Relaxed point defects in BiInO4 (P2/c)

Each is one defect in a periodic cell, named by the atoms that it adds and removes. Nearby atoms may have rearranged, and its site needn't be the most stable one. Unless it was free, the lattice is the bulk crystal's, which may come from another functional.

O in place of one Bi atom (Bi15In16O65, charge +1, atomic moments summing to 1.6 μB), loosely relaxed in r2SCAN+rVV10:
96
Lattice="9.8781 -5.8443 -0.0953 -9.8781 -5.8443 0.0953 0.1996 -5.8443 -10.7473" pbc="T T T"
O 4.045 -12.212 -10.458
O -0.934 -12.247 -10.375
O 3.874 -9.326 -10.376
O -0.943 -6.387 -10.404
O -5.863 -12.269 -10.337
O -1.119 -9.347 -10.329
O -6.147 -9.346 -10.215
O -0.692 -15.092 -10.096
In 2.651 -13.462 -9.506
In 2.636 -7.735 -9.451
O 0.173 -15.823 -9.384
Bi -4.796 -10.631 -9.363
Bi 0.176 -10.638 -9.41
Bi 5.15 -10.639 -9.449
In -2.265 -7.705 -9.4
In -2.307 -13.458 -9.306
O 1.038 -15.082 -8.682
O 6.495 -9.345 -8.595
O 6.22 -12.27 -8.479
O 1.473 -9.342 -8.494
O -3.702 -12.205 -8.351
O 1.286 -12.241 -8.435
O -3.508 -9.317 -8.45
O 1.328 -6.37 -8.406
O 3.931 -11.154 -7.758
O -6.043 -11.15 -7.673
O -1.03 -11.15 -7.708
O 3.779 -8.212 -7.693
O -1.225 -5.471 -7.689
O -1.223 -14.006 -7.574
O -6.225 -8.206 -7.629
O -1.169 -8.237 -7.649
In 7.494 -9.786 -6.77
Bi 0.107 -12.703 -6.703
In -7.322 -9.803 -6.666
In -2.362 -9.806 -6.704
In 2.6 -9.809 -6.743
Bi -4.858 -6.92 -6.679
Bi 0.11 -6.918 -6.731
Bi 5.005 -6.874 -6.738
O 1.395 -14.063 -5.853
O 6.148 -11.149 -5.816
O -3.542 -8.206 -5.764
O 1.428 -8.196 -5.809
O 6.317 -8.185 -5.849
O 1.165 -5.243 -5.842
O -3.736 -11.116 -5.72
O 1.236 -11.131 -5.75
O -1.059 -12.245 -4.977
O 3.725 -9.355 -4.994
O -6.015 -6.426 -4.956
O -1.041 -6.439 -4.987
O 3.851 -6.371 -5.029
O -1.218 -9.361 -4.941
O -6.168 -9.331 -4.918
O -1.232 -3.512 -4.948
Bi 5.01 -10.679 -4.081
In 7.474 -7.758 -4.111
Bi 0.079 -10.667 -4.007
Bi -4.866 -10.621 -3.982
In -7.353 -7.757 -3.958
In -2.382 -7.772 -3.997
In 2.552 -7.76 -4.05
Bi 0.065 -4.818 -4.046
O 6.303 -9.362 -3.177
O 1.172 -12.291 -3.055
O 1.39 -9.362 -3.122
O 1.2 -6.407 -3.093
O 6.164 -6.379 -3.135
O 1.379 -3.527 -3.132
O -3.557 -9.345 -3.04
O -3.717 -6.429 -3.016
O 3.694 -8.187 -2.305
O -1.086 -5.293 -2.306
O 3.876 -5.282 -2.348
O -1.282 -2.368 -2.27
O -1.022 -11.087 -2.228
O -6.189 -8.206 -2.199
O -1.252 -8.228 -2.198
O -5.998 -5.308 -2.247
In 2.53 -9.797 -1.385
Bi 0.042 -6.869 -1.36
Bi 5.013 -6.882 -1.421
In 2.512 -3.971 -1.364
In -2.4 -9.825 -1.284
Bi -4.865 -6.925 -1.29
In -2.454 -3.967 -1.329
Bi 0.005 -1.081 -1.3
O 1.357 -8.182 -0.48
O 6.23 -8.227 -0.47
O 1.186 -5.32 -0.357
O 6.169 -5.306 -0.397
O 1.316 -2.413 -0.426
O -3.505 -8.217 -0.335
O -8.484 -5.489 -0.265
O -3.775 -5.315 -0.302

O in place of one Bi atom (Bi15In16O65, charge +3, atomic moments summing to 1.7 μB), loosely relaxed in r2SCAN+rVV10:
96
Lattice="9.8781 -5.8443 -0.0953 -9.8781 -5.8443 0.0953 0.1996 -5.8443 -10.7473" pbc="T T T"
O 8.885 -12.19 -10.613
O 4.042 -12.164 -10.453
O -1.054 -15.755 -10.374
O -0.882 -12.372 -10.296
O -5.89 -12.234 -10.317
O -1.147 -9.353 -10.303
O 3.841 -9.275 -10.328
O -6.187 -9.338 -10.156
O 9.477 -10.958 -10.106
In -2.443 -13.438 -9.458
In 2.676 -13.407 -9.509
Bi 5.159 -10.58 -9.455
Bi -4.791 -10.614 -9.354
Bi 0.171 -10.64 -9.381
In 2.557 -7.625 -9.378
In -2.311 -7.753 -9.316
O 6.666 -9.351 -8.627
O 6.247 -12.208 -8.453
O 1.452 -9.313 -8.462
O -3.661 -12.195 -8.363
O 1.345 -12.202 -8.398
O -3.524 -9.312 -8.404
O 0.423 -15.038 -8.303
O 1.4 -6.265 -8.26
O -0.592 -14.31 -7.9
O -1.053 -11.254 -7.693
O 3.972 -11.112 -7.746
O 3.864 -8.219 -7.743
O -1.206 -5.517 -7.691
O -5.936 -11.111 -7.631
O -1.127 -8.258 -7.634
O -6.277 -8.193 -7.613
Bi 5.057 -6.882 -6.756
In 7.466 -9.944 -6.738
In -2.349 -9.815 -6.687
In 2.66 -9.737 -6.742
Bi -4.883 -6.921 -6.676
Bi 0.195 -6.916 -6.731
Bi 0.255 -12.602 -6.606
In -7.3 -9.855 -6.641
O 6.551 -8.117 -6.038
O 6.135 -11.19 -5.756
O -3.543 -8.194 -5.789
O -3.682 -11.156 -5.698
O 1.296 -11.024 -5.712
O -8.449 -8.234 -5.712
O 1.447 -8.215 -5.74
O 1.215 -5.235 -5.733
O 8.686 -9.321 -5.118
O -1.006 -12.207 -4.952
O 3.806 -9.28 -4.993
O -6.03 -6.403 -4.953
O -1.01 -6.405 -5
O 3.896 -6.413 -5.038
O -6.15 -9.347 -4.928
O -1.235 -9.322 -4.934
In 7.477 -7.741 -4.155
Bi -4.873 -10.653 -4.011
Bi 4.984 -10.665 -4.047
Bi 0.099 -10.559 -3.998
In -7.291 -7.793 -3.953
In -2.398 -7.683 -4.036
In 2.569 -7.729 -4.008
Bi 0.065 -4.79 -4.015
O 1.256 -12.229 -3.157
O -3.625 -9.274 -3.16
O 6.309 -9.324 -3.197
O 6.207 -6.345 -3.109
O 1.38 -9.288 -3.045
O -3.746 -6.391 -2.99
O 1.225 -6.37 -3.029
O 1.322 -3.454 -3.045
O 3.878 -5.274 -2.36
O -1.102 -5.293 -2.283
O -1.315 -2.34 -2.267
O -0.971 -11.105 -2.249
O -6.236 -8.199 -2.156
O -1.296 -8.221 -2.227
O 3.661 -8.167 -2.224
O -6.022 -5.262 -2.207
In -2.54 -9.867 -1.501
Bi 0.14 -1.144 -1.494
Bi 0.031 -6.907 -1.355
Bi 5.015 -6.864 -1.403
In 2.487 -9.783 -1.311
Bi -4.923 -6.896 -1.289
In -2.483 -3.955 -1.324
In 2.511 -3.996 -1.317
O -3.591 -8.259 -0.43
O 6.129 -5.281 -0.417
O 1.277 -2.427 -0.369
O 1.213 -8.27 -0.317
O -8.532 -5.538 -0.284
O 1.162 -5.35 -0.322
O -3.756 -5.341 -0.272
O -3.627 -2.355 -0.336

O in place of one Bi atom (Bi15In16O65, charge -1, atomic moments summing to 1.7 μB), loosely relaxed in r2SCAN+rVV10:
96
Lattice="9.8781 -5.8443 -0.0953 -9.8781 -5.8443 0.0953 0.1996 -5.8443 -10.7473" pbc="T T T"
O 8.733 -12.156 -10.633
O -0.926 -12.236 -10.357
O 3.998 -12.216 -10.434
O -5.741 -12.325 -10.281
O -1.142 -9.338 -10.296
O 3.813 -9.298 -10.335
O -6.146 -9.389 -10.217
O -0.699 -15.057 -10.148
In 2.636 -13.52 -9.51
O 0.165 -15.814 -9.415
Bi -4.733 -10.624 -9.386
Bi 0.199 -10.607 -9.42
Bi 5.096 -10.614 -9.443
In -2.249 -7.645 -9.423
In 2.558 -7.604 -9.447
In -2.291 -13.489 -9.319
O 1.035 -15.065 -8.681
O 6.484 -9.353 -8.59
O 6.187 -12.254 -8.483
O 1.296 -12.235 -8.465
O -3.485 -9.28 -8.463
O 1.452 -9.295 -8.462
O -3.615 -12.177 -8.333
O 1.389 -6.31 -8.294
O -5.923 -11.092 -7.661
O -0.992 -11.116 -7.711
O 3.919 -11.14 -7.73
O 3.801 -8.187 -7.717
O -1.232 -14.002 -7.57
O -6.236 -8.21 -7.623
O -1.206 -8.174 -7.627
O -1.241 -5.471 -7.644
In 7.48 -9.767 -6.754
Bi 0.202 -6.924 -6.767
Bi 0.125 -12.704 -6.738
In -7.343 -9.857 -6.713
In -2.362 -9.794 -6.72
In 2.614 -9.765 -6.738
Bi -4.868 -6.929 -6.678
Bi 5.035 -6.862 -6.749
O 1.406 -14.073 -5.895
O 6.153 -11.155 -5.815
O 1.26 -11.139 -5.786
O 6.332 -8.172 -5.825
O 1.185 -5.241 -5.783
O -3.717 -11.112 -5.698
O -3.558 -8.215 -5.75
O 1.429 -8.234 -5.748
O -1.069 -12.242 -5.042
O -1.22 -9.382 -4.959
O 3.751 -9.363 -4.981
O -1.001 -6.473 -5.001
O 3.86 -6.393 -5.03
O -6.173 -9.352 -4.949
O -6.001 -6.441 -4.944
O -1.225 -3.517 -4.935
Bi 5.03 -10.689 -4.067
In 7.522 -7.732 -4.077
Bi 0.094 -10.689 -4.041
Bi -4.881 -10.627 -3.972
In -7.366 -7.78 -3.977
In -2.354 -7.802 -4.003
In 2.565 -7.778 -4.013
Bi 0.062 -4.841 -4.035
O 6.334 -9.363 -3.187
O 1.408 -3.565 -3.15
O 1.136 -12.326 -3.132
O 1.389 -9.388 -3.128
O 1.186 -6.434 -3.075
O 6.119 -6.412 -3.126
O -3.556 -9.368 -3.021
O -3.698 -6.455 -3.032
O 3.82 -5.303 -2.356
O -1.083 -11.111 -2.344
O 3.681 -8.247 -2.27
O -1.097 -5.3 -2.298
O -6.179 -8.215 -2.211
O -1.263 -8.239 -2.185
O -5.97 -5.329 -2.243
O -1.227 -2.334 -2.247
In 2.457 -9.905 -1.356
Bi 4.962 -6.894 -1.403
In -2.372 -9.894 -1.255
Bi -4.839 -6.942 -1.293
Bi 0.031 -6.883 -1.343
In -2.423 -3.907 -1.328
In 2.493 -3.938 -1.347
Bi 0.028 -0.974 -1.222
O 1.385 -8.166 -0.513
O 6.176 -8.241 -0.446
O 1.173 -5.314 -0.367
O 6.036 -5.249 -0.43
O 1.249 -2.461 -0.38
O -3.481 -8.238 -0.347
O -8.518 -5.499 -0.302
O -3.732 -5.307 -0.339

O in place of one Bi atom (Bi15In16O65, charge -3), loosely relaxed in r2SCAN+rVV10:
96
Lattice="9.8781 -5.8443 -0.0953 -9.8781 -5.8443 0.0953 0.1996 -5.8443 -10.7473" pbc="T T T"
O 8.779 -11.932 -10.553
O 3.881 -12.202 -10.474
O -1.094 -15.458 -10.434
O -5.723 -12.3 -10.251
O -0.901 -12.328 -10.287
O 3.793 -9.273 -10.346
O -1.143 -9.243 -10.286
O -6.101 -9.359 -10.218
O 9.275 -10.756 -9.895
Bi 5.028 -10.631 -9.454
In 2.512 -7.506 -9.473
In -2.305 -13.627 -9.361
In 2.577 -13.587 -9.434
Bi 0.169 -10.552 -9.376
Bi -4.714 -10.617 -9.348
In -2.217 -7.598 -9.197
O 6.022 -12.345 -8.606
O 6.443 -9.418 -8.587
O 1.458 -12.014 -8.487
O 1.504 -9.236 -8.545
O -3.591 -12.222 -8.373
O -3.43 -9.325 -8.42
O 1.406 -6.242 -8.26
O 1.204 -14.65 -8.208
O -0.943 -11.243 -7.712
O -0.999 -8.418 -7.668
O 3.77 -8.153 -7.743
O -5.865 -11.061 -7.603
O 4.008 -11.043 -7.639
O -1.344 -14.017 -7.546
O -6.182 -8.13 -7.523
O -1.461 -5.782 -7.533
Bi 0.318 -12.952 -6.922
In 7.581 -9.908 -6.818
In -7.427 -9.838 -6.771
In 2.57 -9.737 -6.79
Bi 0.127 -6.867 -6.78
Bi 5.075 -6.917 -6.785
In -2.281 -9.905 -6.715
Bi -4.82 -6.899 -6.642
O 1.323 -11.206 -5.876
O 6.205 -11.17 -5.753
O 6.311 -8.277 -5.845
O -3.435 -8.198 -5.831
O 1.371 -8.229 -5.78
O -3.651 -11.205 -5.688
O 1.237 -5.285 -5.706
O -8.524 -8.303 -5.519
O -0.959 -12.336 -5.136
O -6.153 -9.395 -4.965
O 3.699 -9.369 -4.985
O 3.907 -6.48 -5.033
O -1.267 -9.447 -4.917
O -0.91 -6.515 -4.872
O -5.933 -6.449 -4.877
O -1.273 -3.592 -4.9
Bi 0.148 -10.747 -4.188
In 7.534 -7.707 -4.173
Bi 5.035 -10.627 -4.066
Bi -4.893 -10.694 -4.02
In -2.374 -7.757 -4.045
In 2.5 -7.777 -4.045
Bi 0.1 -4.828 -3.995
In -7.265 -7.811 -3.942
O 1.243 -12.295 -3.161
O 1.369 -9.412 -3.158
O -3.64 -9.312 -3.126
O 6.304 -9.271 -3.149
O 6.174 -6.371 -3.101
O 1.4 -3.532 -3.066
O -3.69 -6.39 -3.024
O 1.228 -6.41 -2.993
O -0.997 -11.08 -2.389
O 3.83 -5.29 -2.375
O 3.648 -8.21 -2.276
O -1.093 -5.236 -2.253
O -1.316 -8.18 -2.228
O -5.964 -5.251 -2.225
O -1.248 -2.232 -2.246
O -6.216 -8.163 -2.13
In -2.487 -9.874 -1.458
Bi 4.949 -6.887 -1.383
Bi 0.152 -0.948 -1.378
In 2.428 -9.847 -1.347
Bi -4.845 -6.865 -1.294
Bi -0.009 -6.874 -1.32
In 2.492 -3.974 -1.309
In -2.421 -3.825 -1.31
O 1.292 -8.212 -0.465
O 5.992 -5.225 -0.466
O -3.542 -8.209 -0.403
O 6.309 -8.09 -0.401
O 1.087 -5.267 -0.37
O 1.209 -2.441 -0.391
O -8.404 -5.571 -0.31
O -3.734 -5.231 -0.335

O in place of one Bi atom (Bi15In16O65, charge +2, atomic moments summing to 0.9 μB), loosely relaxed in r2SCAN+rVV10:
96
Lattice="9.8781 -5.8443 -0.0953 -9.8781 -5.8443 0.0953 0.1996 -5.8443 -10.7473" pbc="T T T"
O 8.811 -12.145 -10.579
O -1.121 -15.716 -10.357
O 4.031 -12.188 -10.448
O -0.878 -12.383 -10.296
O -1.174 -9.376 -10.26
O 3.812 -9.305 -10.326
O -5.735 -12.331 -10.243
O -6.186 -9.382 -10.162
O 9.32 -10.94 -9.968
In -2.445 -13.461 -9.466
In 2.672 -13.448 -9.524
Bi 5.138 -10.59 -9.451
In 2.536 -7.599 -9.458
Bi -4.753 -10.625 -9.363
Bi 0.199 -10.637 -9.401
In -2.312 -7.742 -9.304
O 6.627 -9.347 -8.605
O 6.204 -12.22 -8.467
O 1.447 -9.297 -8.457
O 1.351 -12.223 -8.427
O -3.533 -9.299 -8.392
O 0.351 -15.036 -8.292
O -3.578 -12.168 -8.319
O 1.369 -6.283 -8.321
O -0.641 -14.279 -7.877
O 3.855 -8.195 -7.772
O -1.007 -11.212 -7.696
O 3.964 -11.098 -7.727
O -5.924 -11.116 -7.648
O -6.271 -8.193 -7.621
O -1.148 -8.229 -7.609
O -1.217 -5.515 -7.628
Bi 0.226 -6.909 -6.758
Bi 5.063 -6.882 -6.764
In 7.467 -9.912 -6.719
In -2.342 -9.822 -6.692
In 2.667 -9.701 -6.749
Bi -4.892 -6.911 -6.672
Bi 0.274 -12.583 -6.626
In -7.267 -9.848 -6.637
O 6.546 -8.108 -5.991
O 1.452 -14.058 -5.836
O 6.147 -11.181 -5.751
O -3.55 -8.187 -5.796
O 1.212 -5.215 -5.773
O -3.7 -11.138 -5.704
O 1.313 -11.01 -5.725
O 1.456 -8.203 -5.729
O 8.705 -9.305 -5.099
O 3.873 -6.399 -5.054
O -1.035 -12.176 -5.016
O 3.83 -9.262 -4.998
O -0.993 -6.405 -5.015
O -6.127 -9.322 -4.931
O -1.231 -9.314 -4.946
O -6.018 -6.39 -4.939
In -2.393 -7.685 -4.056
In 7.536 -7.72 -4.112
Bi -4.88 -10.66 -4.008
Bi 0.094 -10.566 -4.014
Bi 5.001 -10.646 -4.036
In -7.293 -7.784 -3.955
In 2.588 -7.744 -3.987
Bi 0.081 -4.802 -4.027
O 1.202 -12.264 -3.219
O -3.631 -9.277 -3.164
O 6.345 -9.318 -3.19
O 1.389 -9.313 -3.058
O 6.193 -6.358 -3.109
O 1.378 -3.501 -3.096
O -3.727 -6.389 -3.005
O 1.22 -6.395 -3.043
O 3.861 -5.292 -2.367
O -1.011 -11.111 -2.304
O -1.081 -5.282 -2.283
O -1.3 -8.22 -2.246
O 3.651 -8.211 -2.197
O -6.007 -5.262 -2.207
O -1.259 -2.281 -2.21
O -6.244 -8.185 -2.145
In -2.534 -9.883 -1.507
Bi 0.026 -6.92 -1.36
Bi 5 -6.885 -1.4
Bi 0.201 -1.056 -1.421
In 2.417 -9.868 -1.283
Bi -4.898 -6.891 -1.301
In 2.5 -3.998 -1.328
In -2.437 -3.922 -1.319
O -3.58 -8.265 -0.447
O 6.09 -5.274 -0.432
O 1.214 -2.528 -0.364
O 1.202 -8.284 -0.325
O -8.505 -5.593 -0.29
O 1.172 -5.379 -0.336
O -3.718 -5.329 -0.291
O -3.626 -2.355 -0.328

O in place of one Bi atom (Bi15In16O65, charge +4, atomic moments summing to 2.4 μB), loosely relaxed in r2SCAN+rVV10:
96
Lattice="9.8781 -5.8443 -0.0953 -9.8781 -5.8443 0.0953 0.1996 -5.8443 -10.7473" pbc="T T T"
O 8.919 -12.219 -10.587
O -1.016 -15.775 -10.352
O 4.079 -12.191 -10.439
O 3.87 -9.325 -10.362
O -0.872 -12.38 -10.293
O -5.903 -12.245 -10.336
O -1.152 -9.362 -10.298
O 9.515 -10.971 -10.101
O -6.219 -9.352 -10.147
In -2.473 -13.387 -9.466
In 2.667 -13.399 -9.513
Bi 5.2 -10.601 -9.464
Bi 0.178 -10.647 -9.394
In 2.642 -7.745 -9.447
Bi -4.83 -10.623 -9.345
In -2.339 -7.781 -9.339
O 6.693 -9.339 -8.644
O 1.442 -9.302 -8.462
O 1.363 -12.178 -8.381
O 6.301 -12.196 -8.437
O -3.55 -9.325 -8.394
O 0.471 -15.013 -8.283
O -3.714 -12.188 -8.343
O 1.455 -6.279 -8.318
O -0.561 -14.323 -7.877
O 4.003 -11.104 -7.756
O -6.071 -11.165 -7.651
O -1.063 -11.243 -7.706
O 3.86 -8.237 -7.743
O -1.16 -5.482 -7.682
O -6.248 -8.178 -7.623
O -1.145 -8.218 -7.637
In 7.449 -9.918 -6.741
In -2.359 -9.82 -6.686
In 2.662 -9.762 -6.749
Bi -4.863 -6.905 -6.673
Bi 0.143 -6.922 -6.661
Bi 5.017 -6.886 -6.735
Bi 0.242 -12.584 -6.603
In -7.281 -9.776 -6.606
O 6.526 -8.106 -6.023
O 1.434 -14.039 -5.784
O -3.535 -8.191 -5.788
O 1.483 -8.172 -5.778
O 1.162 -5.199 -5.817
O 6.149 -11.183 -5.748
O -3.732 -11.134 -5.72
O 1.279 -11.004 -5.705
O 8.685 -9.312 -5.128
O -1.024 -12.191 -4.952
O -1.217 -9.295 -4.956
O 3.801 -9.268 -5.005
O -6.031 -6.378 -4.966
O -1.022 -6.399 -4.955
O 3.86 -6.389 -5.033
O -6.139 -9.32 -4.902
In 7.48 -7.741 -4.148
Bi 4.983 -10.652 -4.05
Bi -4.877 -10.649 -4
Bi 0.079 -10.556 -3.985
In -2.415 -7.692 -4.02
In 2.575 -7.734 -3.996
Bi 0.061 -4.771 -4.014
In -7.282 -7.754 -3.94
O 6.31 -9.324 -3.193
O 1.253 -12.212 -3.143
O -3.619 -9.284 -3.148
O 1.369 -9.28 -3.051
O 6.198 -6.353 -3.119
O 1.331 -3.448 -3.067
O -3.745 -6.381 -2.989
O 1.226 -6.356 -3.048
O 3.879 -5.292 -2.36
O -1.09 -5.289 -2.276
O -1.309 -2.357 -2.267
O -0.983 -11.114 -2.239
O -6.237 -8.201 -2.153
O -1.298 -8.226 -2.223
O 3.658 -8.183 -2.219
O -6.023 -5.262 -2.213
In -2.533 -9.862 -1.481
Bi 0.138 -1.156 -1.491
Bi 0.033 -6.91 -1.364
Bi 5.019 -6.881 -1.409
In 2.472 -9.796 -1.316
Bi -4.919 -6.895 -1.298
In -2.489 -3.976 -1.323
In 2.509 -4.02 -1.348
O -3.6 -8.263 -0.425
O 6.16 -5.312 -0.419
O 1.27 -2.465 -0.387
O 1.211 -8.273 -0.324
O -8.536 -5.555 -0.266
O 1.182 -5.372 -0.32
O -3.641 -2.386 -0.346
O -3.759 -5.358 -0.244

O in place of one Bi atom (Bi15In16O65, charge -2, atomic moments summing to 0.9 μB), loosely relaxed in r2SCAN+rVV10:
96
Lattice="9.8781 -5.8443 -0.0953 -9.8781 -5.8443 0.0953 0.1996 -5.8443 -10.7473" pbc="T T T"
O 8.68 -12.08 -10.75
O 3.935 -12.174 -10.469
O -5.729 -12.305 -10.27
O -0.945 -12.228 -10.329
O -1.139 -9.284 -10.302
O 3.82 -9.265 -10.347
O -6.141 -9.383 -10.221
O -0.694 -15.068 -10.139
In 2.646 -13.515 -9.502
O 0.177 -15.844 -9.406
Bi -4.709 -10.604 -9.385
Bi 0.171 -10.575 -9.403
Bi 5.057 -10.605 -9.425
In -2.189 -7.53 -9.359
In 2.54 -7.534 -9.447
In -2.3 -13.513 -9.306
O 1.044 -15.069 -8.667
O 6.494 -9.39 -8.592
O 6.072 -12.31 -8.547
O 1.286 -12.232 -8.484
O -3.461 -9.273 -8.467
O 1.497 -9.295 -8.515
O -3.592 -12.176 -8.342
O 1.539 -6.242 -8.161
O -0.996 -11.139 -7.705
O 3.882 -11.135 -7.714
O -1.086 -8.289 -7.697
O 3.84 -8.196 -7.739
O -1.231 -14.014 -7.57
O -5.847 -11.069 -7.636
O -6.261 -8.232 -7.615
O -1.263 -5.544 -7.631
Bi 0.138 -12.731 -6.759
In -7.398 -9.959 -6.766
In 7.569 -9.881 -6.79
In 2.59 -9.703 -6.753
Bi 5.074 -6.881 -6.759
Bi 0.107 -6.824 -6.787
In -2.344 -9.786 -6.733
Bi -4.892 -6.942 -6.681
O 1.403 -14.112 -5.912
O 6.357 -8.223 -5.862
O 6.115 -11.157 -5.823
O 1.268 -11.134 -5.82
O -3.535 -8.204 -5.772
O 1.377 -8.175 -5.785
O -3.666 -11.143 -5.683
O 1.196 -5.259 -5.683
O -1.036 -12.264 -5.048
O -6.174 -9.381 -4.969
O -1.23 -9.388 -4.955
O 3.711 -9.36 -4.977
O 3.889 -6.411 -5.043
O -6.016 -6.464 -4.935
O -1.018 -6.478 -4.904
O -1.232 -3.529 -4.923
Bi 0.114 -10.687 -4.081
Bi 5.013 -10.683 -4.078
In 7.504 -7.742 -4.117
Bi -4.865 -10.635 -3.981
In -7.368 -7.828 -3.999
In -2.362 -7.827 -3.968
In 2.522 -7.743 -4.043
Bi 0.036 -4.841 -3.984
O 1.165 -12.325 -3.158
O 6.322 -9.363 -3.186
O 1.39 -9.38 -3.144
O 6.133 -6.415 -3.117
O 1.387 -3.55 -3.11
O -3.547 -9.386 -3
O -3.717 -6.465 -3.034
O 1.182 -6.422 -3.017
O -1.046 -11.102 -2.38
O 3.811 -5.301 -2.378
O 3.664 -8.224 -2.294
O -1.231 -2.329 -2.277
O -6.196 -8.205 -2.195
O -5.967 -5.317 -2.238
O -1.117 -5.288 -2.243
O -1.259 -8.265 -2.146
In 2.458 -9.884 -1.366
Bi 4.949 -6.884 -1.399
Bi -4.836 -6.946 -1.285
Bi 0.01 -6.885 -1.303
In -2.442 -3.858 -1.311
In 2.493 -3.941 -1.324
Bi 0.04 -0.979 -1.275
In -2.328 -9.964 -1.196
O 1.374 -8.172 -0.49
O 6.183 -8.197 -0.418
O 1.142 -5.292 -0.355
O 5.987 -5.222 -0.432
O 1.236 -2.439 -0.366
O -3.472 -8.237 -0.347
O -8.481 -5.531 -0.333
O -3.734 -5.288 -0.349

O in place of one In atom (Bi16In15O65, charge +1, atomic moments summing to 1.7 μB), loosely relaxed in r2SCAN+rVV10:
96
Lattice="9.8781 -5.8443 -0.0953 -9.8781 -5.8443 0.0953 0.1996 -5.8443 -10.7473" pbc="T T T"
O 3.845 -15.139 -10.366
O -0.939 -12.236 -10.359
O 3.94 -12.159 -10.436
O -1.134 -9.293 -10.365
O 3.865 -9.256 -10.382
O -0.955 -6.413 -10.398
O -1.078 -15.123 -10.35
O -5.886 -12.219 -10.333
Bi 0.127 -16.522 -9.474
Bi 5.068 -10.666 -9.47
Bi 0.136 -10.59 -9.484
In -2.34 -13.555 -9.375
Bi -4.79 -10.574 -9.368
In -2.328 -7.711 -9.381
In 2.668 -7.71 -9.437
O 2.002 -13.743 -8.906
O 6.383 -9.343 -8.569
O 6.263 -12.208 -8.463
O 1.554 -9.468 -8.545
O -3.387 -9.368 -8.452
O 1.441 -14.978 -8.416
O 1.296 -12.658 -8.439
O -3.652 -12.2 -8.398
O 1.33 -6.313 -8.447
O -0.857 -11.18 -7.699
O -5.966 -11.135 -7.657
O 3.931 -11.142 -7.701
O -1.088 -8.199 -7.681
O 3.738 -8.187 -7.669
O -0.971 -5.237 -7.701
O -1.199 -14.033 -7.628
O -5.966 -8.338 -7.581
In 7.484 -9.796 -6.806
Bi 5.05 -6.86 -6.789
In -2.296 -9.811 -6.703
In 2.599 -9.808 -6.707
Bi -4.806 -6.882 -6.686
Bi 0.136 -6.853 -6.716
Bi 0.043 -12.809 -6.556
In -7.183 -9.807 -6.565
O 6.33 -8.181 -5.871
O 6.195 -11.137 -5.789
O -3.462 -8.17 -5.806
O 1.429 -8.174 -5.815
O 1.248 -5.237 -5.78
O 1.221 -11.161 -5.743
O -3.696 -11.114 -5.722
O -8.398 -8.196 -5.689
O 8.694 -9.25 -5.1
O 3.871 -6.368 -5.07
O -1.174 -9.306 -4.965
O 3.717 -9.328 -4.972
O -5.995 -6.395 -4.972
O -1.052 -6.344 -5.016
O -1.124 -12.192 -4.938
O -6.084 -9.297 -4.854
Bi 4.997 -10.67 -4.088
In 7.412 -7.734 -4.094
Bi 0.074 -4.734 -4.06
Bi -4.839 -10.671 -3.966
Bi 0.088 -10.607 -3.993
In -2.406 -7.712 -4.038
In 2.558 -7.715 -4.045
In -7.288 -7.722 -3.922
O 6.282 -9.344 -3.196
O 1.182 -12.256 -3.087
O -3.538 -9.34 -3.102
O 1.4 -9.329 -3.074
O 1.165 -6.378 -3.09
O 6.109 -6.413 -3.068
O 1.379 -3.478 -3.097
O -3.749 -6.405 -3.025
O 3.829 -5.271 -2.381
O -1.139 -5.232 -2.353
O -1.075 -11.107 -2.283
O -1.269 -8.186 -2.283
O 3.618 -8.144 -2.265
O -6.038 -5.306 -2.279
O -1.285 -2.356 -2.284
O -6.2 -8.18 -2.175
Bi -0.049 -6.805 -1.406
Bi 0.022 -1.066 -1.376
In -2.473 -9.797 -1.334
In 2.589 -9.801 -1.323
Bi -4.904 -6.87 -1.279
Bi 4.909 -6.851 -1.313
In 2.534 -3.956 -1.344
In -2.51 -3.923 -1.338
O 6.242 -8.182 -0.477
O 1.158 -11.121 -0.387
O 1.097 -8.344 -0.431
O -3.583 -8.174 -0.405
O 1.135 -5.311 -0.406
O 6.13 -5.276 -0.405
O 1.283 -2.371 -0.402
O -3.769 -5.296 -0.319
